Relaxed structures from a DFT study of an O vacancy holding one H in amorphous In-Zn oxide (In:Zn = 1:2)

They can include metastable forms and reference structures, such as a clean host or a free molecule. Learned potentials proposed many of the starting structures, and made any amorphous part.

A periodic cell (HIn24O83Zn48, charge +1), relaxed in r2SCAN:
156
Lattice="12.4829 0 0 0 12.4829 0 0 0 12.4829" pbc="T T T"
Zn 1.987 6.287 0.012
O 12.26 11.847 0.093
Zn 2.655 0.172 0.219
In 4.859 7.879 0.307
O 2.538 4.458 0.404
O 11.497 2.868 0.545
O 8.025 3.686 0.633
In 8.409 8.979 0.63
O 9.118 6.63 0.716
Zn 11.379 0.909 0.827
O 9.416 0.875 0.929
O 0.138 5.891 0.942
O 11.452 8.445 0.899
O 7.499 11.068 0.857
Zn 5.593 11.392 0.852
O 2.78 7.792 1.013
O 2.268 10.871 1.049
O 2.126 1.821 1.078
O 5.057 2.771 1.118
O 5.762 6.014 1.166
Zn 9.656 2.94 1.286
In 0.713 3.849 1.266
Zn 4.279 4.631 1.269
O 5.109 9.633 1.724
Zn 6.75 3.116 2.04
Zn 3.787 1.755 2.217
Zn 0.036 7.587 2.246
In 0.517 11.311 2.2
In 8.326 12.192 2.429
O 4.721 12.467 2.464
O 12.205 0.716 2.639
O 8.456 8.674 2.686
In 9.277 6.175 2.762
In 3.536 10.71 2.821
O 9.701 4.058 2.919
Zn 2.752 7.386 2.917
O 3.58 5.602 3.025
O 7.461 1.521 3.123
Zn 6.581 9.346 3.076
Zn 5.589 6.044 3.186
O 12.418 9.594 3.249
O 9.994 11.243 3.153
O 0.629 3.741 3.326
H 1.152 6.941 3.34
Zn 1.187 1.674 3.513
O 6.203 4.254 3.534
O 10.983 7.163 3.474
In 10.303 9.245 3.732
O 1.967 11.867 3.661
O 3.015 2.412 3.86
O 6.902 11.204 3.871
Zn 10.916 0.168 4.036
Zn 5.877 0.55 3.961
Zn 11.313 3.683 4.023
O 5.669 7.83 3.969
O 2.97 9.028 4.002
Zn 8.705 2.701 4.104
In 2.515 4.425 4.374
O 10.475 1.992 4.625
O 8.4 6.302 4.558
Zn 12.167 6.275 4.763
Zn 1.144 9.3 4.767
Zn 6.928 7.228 5.321
Zn 4.384 8.588 5.365
O 5.348 1.528 5.544
In 5.922 3.703 5.506
Zn 1.309 12.139 5.499
O 1.021 1.677 5.572
O 10.938 4.858 5.579
Zn 7.193 10.759 5.691
O 11.677 12.168 5.75
O 7.956 3.127 5.837
O 1.194 5.243 5.767
O 0.388 7.799 5.813
O 10.23 9.391 5.837
In 3.148 1.857 6.002
O 3.857 3.911 6.055
In 8.894 5.163 6.229
O 3.831 6.993 6.292
O 7.053 8.945 6.266
O 6.641 5.589 6.447
O 1.098 10.393 6.379
In 11.515 1.653 6.461
O 3.159 12.338 6.547
O 4.618 10.04 6.706
Zn 11.589 10.61 6.783
Zn 7.943 1.424 6.858
Zn 11.303 7.928 6.888
Zn 5.116 12.372 6.87
In 1.9 6.873 7.012
Zn 8.784 8.696 7.038
O 7.114 12.128 7.001
Zn 12.218 4.774 7.076
O 9.674 6.975 7.28
Zn 5.182 6.304 7.501
O 9.8 1.288 7.599
In 2.769 10.44 7.599
O 11.943 3.114 7.93
Zn 3.376 4.142 7.984
Zn 5.976 9.42 8.02
O 2.657 2.328 8.153
O 8.936 4.63 8.283
O 12.277 6.41 8.304
O 11.365 9.625 8.43
O 2.106 8.523 8.461
O 5.086 0.765 8.674
O 7.441 2.03 8.729
Zn 9.303 2.85 8.708
O 5.25 4.512 8.662
O 2.522 5.676 8.699
O 8.138 9.002 8.849
O 5.359 7.681 8.895
Zn 5.615 2.598 9.065
Zn 7.184 4.934 9.139
O 12.211 0.36 9.208
In 0.837 2.165 9.157
In 9.95 6.287 9.263
In 6.997 12.424 9.34
Zn 10.319 0.608 9.407
Zn 3.376 0.828 9.444
O 2.716 11.354 9.477
In 0.232 8.358 9.566
O 5.973 10.621 9.567
Zn 0.787 5.387 9.835
In 3.406 7.443 9.842
In 9.717 9.807 9.839
O 9.001 11.833 9.959
Zn 6.952 8 10.069
O 8.038 6.358 10.252
O 10.745 7.947 10.429
O 9.837 2.305 10.526
Zn 4.367 10.8 10.565
In 0.848 11.738 10.555
O 4.228 2.707 10.732
O 0.803 3.61 10.661
Zn 4.787 4.589 10.744
O 11.032 5.269 10.753
O 1.337 7.018 10.817
O 1.961 1.029 10.852
O 6.728 4.111 10.899
Zn 11.287 3.42 11.144
O 0.626 9.763 11.12
O 3.805 9.062 11.259
O 7.053 0.901 11.371
Zn 7.999 2.616 11.36
O 4.199 6.257 11.38
Zn 2.481 2.831 11.709
O 9.631 10.172 11.932
Zn 5.32 1.601 11.976
O 6.847 8.092 12.042
Zn 8.597 12.139 11.961
O 4.446 12.227 12.011
In 7.436 5.657 12.249
In 11.088 6.742 12.224
Zn 2.168 9.302 12.324
Zn 11.525 10.036 12.39

A periodic cell (HIn24O83Zn48, charge +1), relaxed in HSE06:
156
Lattice="12.4829 0 0 0 12.4829 0 0 0 12.4829" pbc="T T T"
Zn 1.98 6.29 0.001
O 12.274 11.837 0.106
Zn 2.663 0.157 0.206
In 4.856 7.872 0.287
O 2.509 4.456 0.412
O 11.507 2.87 0.549
O 8.028 3.678 0.632
In 8.39 8.997 0.633
O 9.108 6.608 0.741
Zn 11.395 0.906 0.839
O 9.429 0.862 0.941
O 0.118 5.899 0.925
O 11.452 8.442 0.871
O 7.502 11.082 0.867
Zn 5.588 11.386 0.867
O 2.788 7.787 0.997
O 2.27 10.862 1.049
O 2.135 1.802 1.065
O 5.051 2.766 1.129
O 5.752 6.008 1.146
Zn 9.657 2.928 1.288
In 0.689 3.885 1.273
Zn 4.26 4.617 1.276
O 5.103 9.623 1.721
Zn 6.745 3.112 2.042
Zn 3.772 1.744 2.218
Zn 0.011 7.598 2.232
In 0.537 11.313 2.2
In 8.328 12.19 2.435
O 4.708 12.455 2.471
O 12.212 0.697 2.651
O 8.461 8.708 2.675
In 9.296 6.154 2.773
In 3.534 10.699 2.811
O 9.703 4.048 2.92
Zn 2.759 7.383 2.899
O 3.573 5.594 3.03
O 7.475 1.516 3.123
Zn 6.576 9.349 3.077
Zn 5.583 6.043 3.169
O 12.394 9.617 3.241
O 9.951 11.255 3.224
O 0.62 3.751 3.319
H 1.144 6.949 3.327
Zn 1.17 1.697 3.52
O 6.207 4.258 3.536
O 10.972 7.178 3.471
In 10.293 9.254 3.74
O 1.974 11.834 3.663
O 3.003 2.424 3.858
O 6.891 11.206 3.876
Zn 5.883 0.545 3.955
Zn 11.306 3.681 4.038
O 5.678 7.823 3.972
O 2.97 9.023 3.983
Zn 10.934 0.16 4.06
Zn 8.711 2.694 4.12
In 2.517 4.426 4.378
O 10.484 1.991 4.645
O 8.409 6.295 4.555
Zn 1.14 9.296 4.749
Zn 12.171 6.292 4.762
Zn 6.945 7.237 5.318
Zn 4.367 8.568 5.354
O 5.341 1.541 5.531
In 5.925 3.71 5.496
Zn 1.323 12.137 5.499
O 1.028 1.67 5.568
O 10.931 4.88 5.574
Zn 7.195 10.766 5.693
O 7.95 3.139 5.841
O 1.203 5.247 5.754
O 0.395 7.798 5.818
O 10.244 9.379 5.841
O 11.69 12.174 5.778
In 3.146 1.858 5.987
O 3.863 3.899 6.045
In 8.89 5.173 6.235
O 3.815 6.982 6.293
O 7.074 8.953 6.274
O 6.638 5.593 6.436
O 1.113 10.389 6.369
In 11.523 1.647 6.468
O 3.172 12.352 6.561
O 4.598 10.012 6.698
Zn 11.605 10.595 6.778
Zn 7.952 1.434 6.875
Zn 11.313 7.922 6.908
Zn 5.124 12.422 6.887
In 1.896 6.87 7.016
O 7.113 12.14 6.999
Zn 12.218 4.777 7.06
Zn 8.796 8.692 7.055
O 9.681 6.968 7.298
Zn 5.174 6.3 7.493
O 9.81 1.309 7.605
In 2.772 10.434 7.588
O 11.978 3.106 7.904
Zn 3.384 4.13 7.976
Zn 5.96 9.412 8.008
O 2.648 2.321 8.145
O 8.929 4.644 8.283
O 12.299 6.408 8.296
O 11.37 9.618 8.44
O 2.103 8.519 8.46
O 5.098 0.77 8.702
O 7.447 2.025 8.743
Zn 9.299 2.865 8.713
O 5.256 4.505 8.659
O 2.54 5.676 8.686
O 5.36 7.675 8.895
O 8.161 8.987 8.872
Zn 5.625 2.596 9.107
O 12.212 0.372 9.23
In 0.839 2.165 9.154
Zn 7.183 4.937 9.151
In 9.927 6.298 9.279
In 7.005 12.423 9.343
Zn 10.313 0.622 9.411
Zn 3.361 0.818 9.411
O 5.979 10.629 9.542
O 2.712 11.346 9.459
In 0.237 8.355 9.57
Zn 0.812 5.39 9.816
In 3.407 7.449 9.832
In 9.725 9.805 9.843
O 9.008 11.828 9.96
Zn 6.952 8 10.077
O 8.032 6.354 10.28
O 10.753 7.944 10.423
O 9.842 2.318 10.524
Zn 4.376 10.8 10.549
In 0.852 11.738 10.543
O 0.795 3.61 10.639
O 4.22 2.722 10.745
Zn 4.786 4.602 10.732
O 1.961 1.015 10.838
O 10.993 5.281 10.764
O 1.347 7.021 10.8
O 6.725 4.115 10.906
Zn 11.289 3.438 11.15
O 0.629 9.775 11.102
O 3.813 9.06 11.247
O 7.051 0.904 11.366
Zn 8 2.615 11.355
O 4.186 6.266 11.368
Zn 2.468 2.818 11.719
O 9.62 10.155 11.926
Zn 5.308 1.599 11.974
Zn 8.591 12.146 11.964
O 4.456 12.217 12.007
O 6.843 8.11 12.054
In 11.06 6.747 12.223
In 7.44 5.64 12.264
Zn 2.178 9.305 12.31
Zn 11.521 10.038 12.375

A periodic cell (In24O84Zn48), relaxed in r2SCAN:
156
Lattice="12.4829 0 0 0 12.4829 0 0 0 12.4829" pbc="T T T"
Zn 1.973 6.301 0.03
O 12.292 11.842 0.065
Zn 2.655 0.185 0.202
In 4.886 7.89 0.282
O 2.562 4.471 0.375
O 11.523 2.834 0.515
O 8.07 3.68 0.561
In 8.386 9.01 0.609
O 9.095 6.703 0.714
Zn 11.391 0.887 0.802
O 0.129 5.817 0.847
O 7.505 11.102 0.818
Zn 5.598 11.421 0.82
O 9.43 0.877 0.903
O 11.629 8.415 0.87
O 2.138 1.844 1.029
O 2.812 7.786 1.018
O 2.28 10.882 1.034
O 5.078 2.788 1.095
O 5.856 6.029 1.1
Zn 9.694 2.96 1.248
In 0.735 3.823 1.245
Zn 4.319 4.657 1.233
O 5.125 9.663 1.698
Zn 6.793 3.115 1.966
Zn 3.778 1.811 2.209
Zn 0.094 7.433 2.232
In 0.538 11.301 2.209
O 4.721 0.027 2.419
In 8.341 12.2 2.404
O 12.206 0.699 2.615
O 8.457 8.723 2.664
In 9.274 6.211 2.754
In 3.554 10.745 2.801
O 9.695 4.089 2.881
Zn 2.958 7.363 2.943
O 3.805 5.55 2.986
O 7.474 1.526 3.078
Zn 5.748 6.031 3.125
Zn 6.59 9.371 3.055
O 10 11.243 3.13
O 0.576 3.671 3.295
O 12.446 9.614 3.28
O 10.97 7.201 3.447
Zn 1.177 1.691 3.498
O 6.449 4.27 3.506
O 1.283 6.536 3.496
O 2.005 11.942 3.623
In 10.336 9.247 3.708
O 2.979 2.528 3.809
O 6.895 11.232 3.845
Zn 5.883 0.582 3.911
O 5.698 7.837 3.927
Zn 10.91 0.179 4.01
Zn 11.283 3.699 4.008
O 3.014 9.066 3.979
Zn 8.666 2.759 4.065
In 2.4 4.614 4.259
O 10.438 2 4.6
O 8.429 6.372 4.564
Zn 12.248 6.276 4.734
Zn 1.172 9.198 4.751
Zn 6.929 7.261 5.316
Zn 4.42 8.63 5.336
In 5.926 3.745 5.446
O 5.335 1.567 5.477
Zn 1.327 12.144 5.461
O 1.002 1.675 5.55
O 10.969 4.901 5.553
Zn 7.174 10.799 5.667
O 11.684 12.158 5.714
O 7.957 3.154 5.825
O 10.234 9.402 5.821
In 3.12 1.945 5.921
O 0.389 7.778 5.899
O 3.89 3.968 5.98
O 1.29 5.113 5.984
In 8.913 5.193 6.206
O 7.05 8.984 6.249
O 3.876 7.036 6.26
O 1.126 10.388 6.319
In 11.504 1.641 6.423
O 6.664 5.621 6.429
O 3.148 12.415 6.533
O 4.622 10.094 6.663
Zn 7.95 1.458 6.836
Zn 11.621 10.598 6.75
Zn 5.102 12.457 6.828
Zn 11.27 7.927 6.864
In 1.958 6.871 6.989
Zn 8.784 8.734 7.027
O 7.097 12.171 6.971
Zn 12.205 4.766 7.096
O 9.657 7 7.292
Zn 5.205 6.331 7.487
O 9.796 1.244 7.562
In 2.773 10.473 7.561
O 11.854 3.092 7.931
Zn 3.391 4.183 7.884
Zn 5.968 9.47 7.987
O 2.632 2.386 8.109
O 8.966 4.625 8.248
O 12.219 6.324 8.425
O 2.116 8.537 8.436
O 11.384 9.631 8.418
O 5.095 0.818 8.646
O 5.266 4.539 8.624
O 7.476 2.05 8.719
Zn 9.387 2.851 8.659
O 2.609 5.721 8.695
O 8.146 9.069 8.829
O 5.362 7.735 8.855
Zn 5.647 2.637 9.042
In 0.816 2.183 9.119
Zn 7.208 4.947 9.081
O 12.225 0.351 9.169
In 9.977 6.268 9.263
In 7.004 12.45 9.309
Zn 10.33 0.583 9.374
Zn 3.366 0.877 9.373
O 2.729 11.389 9.437
In 0.245 8.346 9.547
O 5.959 10.663 9.532
Zn 0.936 5.392 9.792
In 3.433 7.493 9.835
In 9.744 9.804 9.841
Zn 6.953 8.05 10.029
O 9.004 11.828 9.958
O 8.009 6.398 10.189
O 10.766 7.942 10.42
O 9.874 2.269 10.481
Zn 4.362 10.833 10.543
In 0.867 11.75 10.529
O 0.78 3.652 10.617
O 4.24 2.744 10.705
Zn 4.815 4.623 10.701
O 1.959 1.068 10.799
O 6.757 4.11 10.837
O 1.38 7.029 10.804
O 10.698 5.211 10.908
Zn 11.288 3.43 11.131
O 0.662 9.769 11.081
O 7.054 0.918 11.34
Zn 8.037 2.618 11.28
O 4.251 6.29 11.348
O 3.812 9.098 11.254
Zn 2.498 2.854 11.672
Zn 5.326 1.628 11.943
O 9.679 10.158 11.938
Zn 8.61 12.167 11.936
O 6.84 8.184 11.984
O 4.442 12.257 11.982
In 7.502 5.65 12.18
In 11.07 6.751 12.225
Zn 2.171 9.293 12.333
Zn 11.575 10.018 12.384

A periodic cell (HIn24O83Zn48, net moment 1 μB), relaxed in r2SCAN:
156
Lattice="12.4829 0 0 0 12.4829 0 0 0 12.4829" pbc="T T T"
Zn 2.672 0.032 0.149
O 12.188 11.886 0.098
H 0.604 5.96 0.276
In 4.83 7.912 0.305
O 11.626 2.911 0.582
O 2.523 4.355 0.617
In 8.265 9.014 0.64
O 8.155 3.813 0.67
O 8.917 6.904 0.757
O 11.764 8.361 0.784
O 7.445 11.073 0.831
Zn 5.557 11.39 0.825
O 9.357 0.784 0.854
Zn 11.262 0.995 0.856
O 2.776 7.732 0.97
O 2.244 10.77 1.031
O 5.172 2.782 1.129
O 2.231 1.566 1.187
O 5.712 6.053 1.17
Zn 9.958 3.661 1.289
In 0.46 4.426 1.317
Zn 4.306 4.59 1.39
O 11.018 5.447 1.444
O 5.089 9.632 1.722
Zn 6.879 3.172 2.057
In 0.509 11.41 2.093
Zn 3.905 1.754 2.195
In 8.282 12.244 2.381
Zn 12.465 7.943 2.467
O 4.735 12.434 2.455
O 12.18 0.794 2.644
O 8.427 8.892 2.727
In 9.491 6.208 2.771
In 3.505 10.708 2.791
Zn 2.647 7.408 2.859
O 7.427 1.539 3.144
O 3.554 5.708 3.083
Zn 6.542 9.424 3.109
O 9.58 4.023 3.171
Zn 5.592 6.122 3.195
Zn 1.384 1.512 3.292
O 12.32 9.796 3.273
O 9.883 11.445 3.342
O 0.541 4.363 3.408
O 6.084 4.282 3.483
O 1.953 11.924 3.606
O 10.993 7.409 3.713
O 3.002 2.48 3.798
In 10.172 9.468 3.797
O 6.863 11.244 3.904
Zn 5.861 0.532 3.972
O 5.688 7.882 3.999
O 2.92 9.022 3.96
Zn 11.008 0.257 4.12
Zn 11.295 3.691 4.133
Zn 8.74 2.563 4.161
In 2.612 4.453 4.427
Zn 0.11 6.045 4.463
O 8.462 6.369 4.515
Zn 1.102 9.281 4.738
O 10.544 2.038 4.791
Zn 7.01 7.299 5.304
Zn 4.338 8.547 5.341
O 5.31 1.538 5.518
O 1.034 1.657 5.499
In 5.94 3.691 5.458
Zn 1.287 12.113 5.47
O 10.991 5.071 5.577
O 0.465 7.644 5.62
Zn 7.156 10.785 5.716
O 11.707 12.122 5.829
O 7.946 3.116 5.853
O 1.332 5.114 5.933
Zn 11.031 7.474 5.949
O 10.296 9.384 5.903
In 3.106 1.863 5.992
O 3.918 3.882 6.073
In 8.861 5.144 6.184
O 3.816 6.961 6.284
O 7.145 8.976 6.304
O 1.119 10.341 6.343
O 6.646 5.607 6.36
O 3.179 12.326 6.487
In 11.61 1.586 6.594
O 4.628 9.997 6.656
Zn 7.993 1.429 6.895
Zn 11.646 10.525 6.881
Zn 5.116 12.452 6.882
In 1.876 6.873 7.034
O 7.101 12.167 7.018
Zn 12.214 4.805 7.084
Zn 8.871 8.746 7.132
O 9.661 6.968 7.205
Zn 5.208 6.284 7.459
O 9.819 1.3 7.648
In 2.799 10.458 7.561
O 11.968 3.151 7.958
Zn 3.386 4.161 7.972
Zn 5.985 9.422 7.986
O 2.671 2.344 8.149
O 8.951 4.64 8.263
O 12.308 6.383 8.364
O 2.108 8.554 8.404
O 5.076 0.811 8.697
O 7.465 2.048 8.741
O 5.293 4.517 8.679
O 2.582 5.696 8.714
O 11.536 10.054 8.742
Zn 9.33 2.874 8.754
O 5.395 7.668 8.858
O 8.192 9.049 8.898
Zn 5.644 2.624 9.016
O 12.218 0.488 9.151
In 0.884 2.254 9.217
Zn 7.235 4.908 9.217
In 10.039 6.294 9.189
O 2.712 11.396 9.428
In 6.988 12.454 9.365
Zn 10.324 0.625 9.457
Zn 3.39 0.905 9.548
In 0.215 8.394 9.511
O 5.947 10.648 9.5
In 3.437 7.474 9.78
Zn 0.825 5.445 9.867
In 9.766 9.854 9.903
Zn 6.997 7.984 10.025
O 8.99 11.858 9.999
O 8.097 6.36 10.258
O 10.749 7.955 10.387
In 0.783 11.719 10.419
Zn 4.344 10.778 10.514
O 9.873 2.338 10.568
O 0.845 3.678 10.716
O 4.12 2.682 10.799
Zn 4.761 4.525 10.761
O 11.011 5.295 10.784
O 1.438 7.116 10.757
O 1.9 1.004 10.894
O 6.715 4.117 10.977
O 0.626 9.792 11.105
Zn 11.337 3.45 11.173
O 3.786 9.056 11.234
O 7.048 0.949 11.373
O 4.123 6.206 11.366
Zn 8.079 2.613 11.514
Zn 2.372 2.744 11.948
O 4.468 12.206 11.943
Zn 5.322 1.629 11.962
O 6.748 8.136 11.964
O 9.641 10.11 12.001
Zn 8.601 12.122 11.953
In 7.4 5.724 12.266
Zn 2.287 6.174 12.294
In 10.906 6.769 12.256
Zn 2.08 9.187 12.274
Zn 11.544 10.034 12.392

A periodic cell (HIn24O83Zn48, net moment 1 μB), relaxed in HSE06:
156
Lattice="12.4829 0 0 0 12.4829 0 0 0 12.4829" pbc="T T T"
Zn 2.687 0.027 0.147
O 12.203 11.872 0.116
H 0.569 5.944 0.246
In 4.832 7.911 0.286
O 11.627 2.93 0.594
O 2.503 4.36 0.611
In 8.263 9.015 0.639
O 8.154 3.81 0.661
O 8.898 6.899 0.774
O 11.774 8.352 0.753
O 7.452 11.074 0.846
Zn 5.559 11.381 0.843
O 9.38 0.743 0.867
Zn 11.28 0.999 0.865
O 2.794 7.729 0.96
O 2.247 10.766 1.032
O 5.163 2.778 1.139
O 5.708 6.048 1.147
O 2.235 1.557 1.178
Zn 9.956 3.693 1.291
In 0.448 4.452 1.321
Zn 4.292 4.582 1.386
O 11.012 5.474 1.465
O 5.08 9.623 1.723
Zn 6.874 3.165 2.055
In 0.523 11.408 2.092
Zn 3.894 1.742 2.198
In 8.291 12.237 2.385
Zn 12.424 7.955 2.454
O 4.722 12.422 2.465
O 12.183 0.771 2.652
O 8.436 8.913 2.714
In 9.488 6.218 2.785
Zn 2.678 7.403 2.846
In 3.5 10.7 2.782
O 7.443 1.53 3.139
O 3.557 5.688 3.085
Zn 6.54 9.423 3.106
O 9.57 4.039 3.171
Zn 5.594 6.115 3.175
Zn 1.382 1.5 3.311
O 12.3 9.811 3.262
O 0.538 4.368 3.401
O 9.828 11.455 3.435
O 6.111 4.285 3.492
O 1.955 11.907 3.604
O 10.974 7.43 3.715
O 2.997 2.487 3.799
In 10.162 9.479 3.807
O 2.917 9.023 3.944
O 6.852 11.239 3.906
Zn 5.873 0.528 3.967
O 5.696 7.871 3.998
Zn 11.017 0.251 4.133
Zn 11.28 3.711 4.133
Zn 8.738 2.576 4.166
In 2.61 4.448 4.426
Zn 0.116 6.042 4.477
O 8.476 6.377 4.532
Zn 1.095 9.272 4.727
O 10.549 2.044 4.786
Zn 7.014 7.305 5.308
Zn 4.328 8.535 5.329
O 5.307 1.547 5.506
O 1.046 1.651 5.492
In 5.941 3.696 5.454
Zn 1.298 12.111 5.476
O 10.984 5.082 5.582
O 0.46 7.64 5.628
Zn 7.178 10.797 5.714
O 11.721 12.133 5.85
O 7.941 3.127 5.856
O 1.341 5.12 5.923
Zn 11.011 7.472 5.934
O 10.29 9.38 5.902
In 3.108 1.862 5.981
O 3.92 3.871 6.06
In 8.853 5.155 6.197
O 3.805 6.955 6.278
O 7.152 8.989 6.307
O 1.128 10.338 6.334
O 6.642 5.607 6.36
O 3.189 12.338 6.503
In 11.608 1.595 6.575
O 4.598 9.972 6.655
Zn 5.126 0.015 6.901
Zn 8.002 1.439 6.91
Zn 11.65 10.515 6.876
In 1.879 6.875 7.027
O 7.102 12.177 7.014
Zn 12.215 4.812 7.082
Zn 8.869 8.734 7.144
O 9.664 6.962 7.223
Zn 5.197 6.285 7.457
O 9.834 1.318 7.648
In 2.794 10.455 7.554
O 12.005 3.133 7.925
Zn 3.395 4.147 7.964
Zn 5.966 9.421 7.973
O 2.663 2.337 8.145
O 8.948 4.65 8.267
O 12.303 6.362 8.384
O 2.096 8.547 8.399
O 5.093 0.816 8.722
O 5.294 4.509 8.675
O 2.598 5.701 8.692
O 11.52 10.02 8.733
O 7.477 2.039 8.755
Zn 9.33 2.883 8.759
O 5.385 7.671 8.858
O 8.206 9.04 8.914
Zn 5.666 2.623 9.079
O 12.224 0.482 9.189
In 0.882 2.24 9.207
Zn 7.232 4.922 9.218
In 10.026 6.298 9.207
O 2.714 11.389 9.414
In 6.999 12.45 9.368
Zn 10.322 0.63 9.454
Zn 3.385 0.902 9.524
In 0.21 8.384 9.514
O 5.955 10.657 9.482
Zn 0.869 5.441 9.842
In 3.432 7.483 9.772
In 9.769 9.847 9.903
Zn 6.987 7.995 10.033
O 8.994 11.85 10
O 8.078 6.366 10.273
O 10.753 7.947 10.388
In 0.804 11.72 10.422
Zn 4.356 10.781 10.505
O 9.883 2.34 10.564
O 0.832 3.673 10.684
Zn 4.766 4.541 10.749
O 1.446 7.115 10.743
O 4.128 2.693 10.803
O 10.921 5.291 10.822
O 1.911 0.997 10.885
O 6.717 4.117 10.971
O 0.632 9.8 11.086
Zn 11.341 3.463 11.178
O 3.79 9.056 11.221
O 4.125 6.22 11.348
O 7.052 0.951 11.37
Zn 8.087 2.613 11.5
Zn 2.37 2.741 11.946
O 4.481 12.197 11.948
Zn 5.319 1.624 11.965
O 6.744 8.165 11.974
O 9.636 10.088 11.992
Zn 8.597 12.118 11.957
In 7.405 5.711 12.268
Zn 2.292 6.182 12.29
In 10.883 6.77 12.264
Zn 2.089 9.189 12.265
Zn 11.543 10.03 12.373

A periodic cell (HIn24O83Zn48, charge -1), relaxed in r2SCAN:
156
Lattice="12.4829 0 0 0 12.4829 0 0 0 12.4829" pbc="T T T"
Zn 2.658 0.012 0.11
O 12.212 11.888 0.113
H 0.568 5.85 0.173
In 4.835 7.89 0.32
O 11.597 2.903 0.561
O 2.543 4.353 0.587
In 8.278 9.015 0.646
O 8.164 3.803 0.68
O 8.938 6.898 0.77
O 11.78 8.347 0.798
O 7.442 11.077 0.824
Zn 5.546 11.372 0.824
O 9.364 0.758 0.871
Zn 11.27 0.988 0.862
O 2.787 7.709 0.965
O 2.273 10.766 1.029
O 2.215 1.566 1.111
O 5.159 2.737 1.154
O 5.735 6.032 1.153
Zn 9.971 3.685 1.315
In 0.475 4.383 1.312
Zn 4.318 4.554 1.402
O 11.066 5.461 1.515
O 5.103 9.612 1.717
Zn 6.874 3.16 2.063
In 0.578 11.464 2.125
Zn 3.833 1.684 2.186
In 8.258 12.242 2.388
O 4.731 12.404 2.446
Zn 12.463 7.919 2.488
O 12.176 0.794 2.663
O 8.426 8.935 2.726
In 9.494 6.233 2.803
Zn 2.427 7.279 2.819
In 3.518 10.646 2.807
O 3.591 5.674 3.038
Zn 6.542 9.416 3.113
O 7.436 1.546 3.162
O 9.572 4.053 3.182
Zn 5.597 6.125 3.182
O 0.618 3.853 3.317
O 12.301 9.832 3.253
Zn 1.176 1.828 3.387
O 6.093 4.282 3.48
O 9.796 11.499 3.475
O 10.908 7.5 3.744
O 1.993 11.834 3.651
O 3.034 2.422 3.811
In 10.174 9.522 3.826
O 2.891 8.955 3.93
O 6.823 11.242 3.91
Zn 5.84 0.541 3.958
O 5.7 7.873 4.004
Zn 10.993 0.301 4.14
Zn 8.768 2.578 4.17
Zn 11.316 3.841 4.155
Zn 0.543 6.439 4.307
In 2.625 4.417 4.361
O 8.414 6.352 4.522
Zn 1.102 9.35 4.729
O 10.581 2.108 4.792
Zn 7.003 7.314 5.333
Zn 4.288 8.501 5.289
In 5.929 3.697 5.45
Zn 1.281 12.147 5.447
O 5.335 1.548 5.523
O 1.046 1.671 5.519
O 10.909 5.116 5.597
O 1.27 5.235 5.733
Zn 7.168 10.78 5.708
Zn 10.967 7.361 5.84
O 0.411 7.787 5.759
O 11.698 12.148 5.847
O 7.931 3.113 5.855
O 10.298 9.395 5.935
In 3.131 1.848 5.972
O 3.89 3.889 6.054
In 8.822 5.138 6.207
O 3.794 6.944 6.295
O 7.166 8.982 6.331
O 6.618 5.601 6.373
O 1.128 10.401 6.352
O 3.228 12.33 6.507
In 11.6 1.617 6.596
O 4.613 9.94 6.619
Zn 7.981 1.434 6.895
Zn 11.659 10.511 6.877
Zn 5.148 12.476 6.892
Zn 12.208 4.858 7
In 1.854 6.895 7.041
O 7.114 12.158 7.022
O 9.637 6.964 7.219
Zn 8.904 8.762 7.156
Zn 5.185 6.283 7.467
In 2.817 10.452 7.537
O 9.812 1.341 7.656
O 12.049 3.198 7.9
Zn 3.416 4.141 7.972
Zn 5.963 9.406 7.955
O 2.697 2.33 8.14
O 8.918 4.642 8.287
O 12.313 6.353 8.381
O 2.119 8.559 8.417
O 5.088 0.787 8.723
O 7.444 2.025 8.746
O 5.287 4.507 8.694
O 2.579 5.681 8.675
Zn 9.269 2.879 8.786
O 11.594 10.107 8.786
O 5.4 7.666 8.861
O 8.237 9.056 8.928
O 12.209 0.51 9.13
Zn 5.638 2.608 9.102
In 0.898 2.257 9.192
Zn 7.206 4.938 9.225
In 10.025 6.298 9.197
Zn 10.318 0.633 9.448
O 2.712 11.364 9.415
In 6.996 12.429 9.373
Zn 3.379 0.857 9.511
In 0.228 8.388 9.52
O 5.952 10.617 9.485
Zn 0.859 5.422 9.834
In 3.444 7.475 9.78
In 9.81 9.855 9.929
Zn 6.998 8.028 10.035
O 9.001 11.853 10.007
O 8.071 6.381 10.264
O 10.774 7.945 10.393
In 0.761 11.691 10.365
Zn 4.348 10.758 10.506
O 9.863 2.322 10.571
O 0.834 3.673 10.7
O 1.451 7.093 10.739
O 1.897 0.985 10.841
O 4.147 2.678 10.796
Zn 4.772 4.524 10.793
O 10.908 5.273 10.821
O 6.726 4.105 10.981
O 0.645 9.783 11.123
Zn 11.329 3.444 11.163
O 3.797 9.045 11.239
O 7.051 0.941 11.38
O 4.133 6.208 11.353
Zn 8.083 2.602 11.538
Zn 2.38 2.73 11.923
O 4.471 12.188 11.926
Zn 5.317 1.603 11.986
O 6.752 8.157 11.976
O 9.67 10.113 12.024
Zn 8.612 12.115 11.961
In 7.424 5.72 12.268
Zn 2.284 6.166 12.289
In 10.939 6.748 12.283
Zn 2.098 9.183 12.296
Zn 11.58 10.037 12.442
